Relaxed structures from a DFT study of these cases:
- butanethiol adsorbed on Co(0001), with a full layer of H in fcc hollows
- the reaction BuSH → SBu* + H* (by S-H scission; BuSH = butanethiol) on Co(0001), with a full layer of H in fcc hollows
- the reaction BuSH → SH* + C4H9* (BuSH = butanethiol) on Co(0001), with a full layer of H in fcc hollows

They can include metastable forms and reference structures, such as a clean host or a free molecule. Learned potentials proposed many of the starting structures, and made any amorphous part.

A slab (C4Co64H26S, net moment 112.1 μB), relaxed in r2SCAN+rVV10 with the first 32 atoms held:
95
Lattice="9.8533 0 0 -4.9267 8.5332 0 0 0 27.5" pbc="T T F"
Co 0 1.422 6
Co 2.463 1.422 6
Co 4.927 1.422 6
Co 7.39 1.422 6
Co -1.232 3.556 6
Co 1.232 3.556 6
Co 3.695 3.556 6
Co 6.158 3.556 6
Co -2.463 5.689 6
Co 0 5.689 6
Co 2.463 5.689 6
Co 4.927 5.689 6
Co -3.695 7.822 6
Co -1.232 7.822 6
Co 1.232 7.822 6
Co 3.695 7.822 6
Co 1.232 0.711 8.001
Co 3.695 0.711 8.001
Co 6.158 0.711 8.001
Co 8.622 0.711 8.001
Co 0 2.844 8.001
Co 2.463 2.844 8.001
Co 4.927 2.844 8.001
Co 7.39 2.844 8.001
Co -1.232 4.978 8.001
Co 1.232 4.978 8.001
Co 3.695 4.978 8.001
Co 6.158 4.978 8.001
Co -2.463 7.111 8.001
Co 0 7.111 8.001
Co 2.463 7.111 8.001
Co 4.927 7.111 8.001
Co 2.468 1.425 10.021
Co 4.915 1.415 10.029
Co -1.235 3.543 10.005
Co 3.694 3.56 10.023
Co -2.458 5.694 10.046
Co -0.002 5.685 10.045
Co 2.467 5.694 10.04
Co 4.929 5.689 10.034
Co -3.698 7.813 10.026
Co -1.235 7.823 10.047
Co 1.232 7.81 10.035
Co 3.691 7.841 10.049
Co -0.002 1.435 10.058
Co 7.375 1.431 10.061
Co 1.213 3.548 10.059
Co 6.17 3.551 10.06
H -1.511 3.365 11.686
Co 1.257 0.698 11.952
Co 3.692 0.711 12.023
Co 6.133 0.694 11.985
Co 8.581 0.772 12.031
Co 4.939 2.812 11.962
Co 2.495 2.858 11.991
Co 1.264 4.99 11.998
Co 3.664 5.001 12.01
Co 6.18 4.992 11.993
Co -2.451 7.112 12.041
Co -0.015 7.1 12.034
Co 2.476 7.091 12.035
Co 4.912 7.081 12.016
Co -1.264 5.012 12.074
Co -0.025 2.805 12.214
H 4.913 4.275 12.8
H 4.949 8.479 12.832
H 7.35 0.001 12.915
H 1.311 2.145 12.888
H 3.682 2.129 12.928
H 0.033 4.334 12.929
H -3.719 6.443 12.94
H 1.232 6.411 12.943
H -2.444 8.532 12.945
H -0.025 8.517 12.941
Co 7.252 2.882 12.976
H 2.483 4.241 12.957
H -1.22 6.384 13.005
H 3.721 6.393 13.001
H 5.972 1.955 13.053
H -2.46 4.497 13.18
S -0.856 2.3 14.257
H 8.974 0.951 14.424
H 5.351 3.627 14.599
C 6.298 3.142 14.826
H 5.784 1.042 15.011
H 6.941 3.858 15.339
H 3.458 2.98 15.473
H 3.359 1.227 15.608
C 6.088 1.884 15.643
H 7.031 1.589 16.113
C 3.595 2.141 16.16
C 5.011 2.082 16.722
H 2.857 2.251 16.957
H 5.229 2.991 17.292
H 5.081 1.251 17.431

A slab (C4Co64H26S, net moment 113.7 μB), relaxed in r2SCAN+rVV10 with the first 32 atoms held:
95
Lattice="9.8533 0 0 -4.9267 8.5332 0 0 0 27.5" pbc="T T F"
Co 0 1.422 6
Co 2.463 1.422 6
Co 4.927 1.422 6
Co 7.39 1.422 6
Co -1.232 3.556 6
Co 1.232 3.556 6
Co 3.695 3.556 6
Co 6.158 3.556 6
Co -2.463 5.689 6
Co 0 5.689 6
Co 2.463 5.689 6
Co 4.927 5.689 6
Co -3.695 7.822 6
Co -1.232 7.822 6
Co 1.232 7.822 6
Co 3.695 7.822 6
Co 1.232 0.711 8.001
Co 3.695 0.711 8.001
Co 6.158 0.711 8.001
Co 8.622 0.711 8.001
Co 0 2.844 8.001
Co 2.463 2.844 8.001
Co 4.927 2.844 8.001
Co 7.39 2.844 8.001
Co -1.232 4.978 8.001
Co 1.232 4.978 8.001
Co 3.695 4.978 8.001
Co 6.158 4.978 8.001
Co -2.463 7.111 8.001
Co 0 7.111 8.001
Co 2.463 7.111 8.001
Co 4.927 7.111 8.001
Co -0.003 1.424 10.052
Co 2.459 1.425 10.056
Co 4.922 1.425 10.056
Co 7.386 1.425 10.054
Co -1.236 3.559 10.052
Co 1.229 3.559 10.054
Co 3.691 3.559 10.054
Co 6.154 3.559 10.055
Co -2.468 5.692 10.055
Co -0.004 5.692 10.057
Co 2.459 5.691 10.056
Co 4.922 5.692 10.055
Co -3.699 7.825 10.056
Co -1.236 7.825 10.057
Co 1.227 7.825 10.056
Co 3.691 7.824 10.054
Co 1.231 0.713 12.034
Co 3.693 0.712 12.037
Co 6.154 0.711 12.032
Co 8.62 0.712 12.027
Co -0.001 2.843 12.026
Co 2.462 2.842 12.034
Co 4.923 2.848 12.036
Co 7.388 2.846 12.03
Co -1.237 4.982 12.031
Co 1.229 4.983 12.033
Co 3.697 4.981 12.033
Co 6.155 4.979 12.035
Co -2.463 7.111 12.038
Co -0.002 7.113 12.04
Co 2.462 7.111 12.036
Co 4.925 7.111 12.033
H -1.229 2.132 12.95
H -0.01 4.261 12.942
H 2.475 4.263 12.946
H 4.929 0 12.967
H 7.39 0.002 12.953
H 1.231 2.138 12.961
H 3.694 2.135 12.966
H 6.157 2.134 12.954
H 4.928 4.267 12.966
H 7.388 4.267 12.956
H -3.695 6.4 12.963
H -1.228 6.396 12.968
H 1.234 6.409 12.965
H 3.694 6.398 12.963
H -2.465 8.532 12.964
H 4.926 8.532 12.956
H 1.477 3.515 15.028
H -1.257 3.743 15.023
H 7.285 1.618 15.123
H -0.062 1.54 15.227
H 3.537 7.918 15.25
C -0.727 3.452 15.934
C 7.809 1.299 16.031
S 0.895 4.279 15.97
H 1.948 7.865 16.012
C -0.659 1.94 16.056
C 2.942 8.311 16.08
H -1.273 3.887 16.776
H 7.217 1.677 16.871
H -0.131 1.668 16.976
H 3.403 7.964 17.008
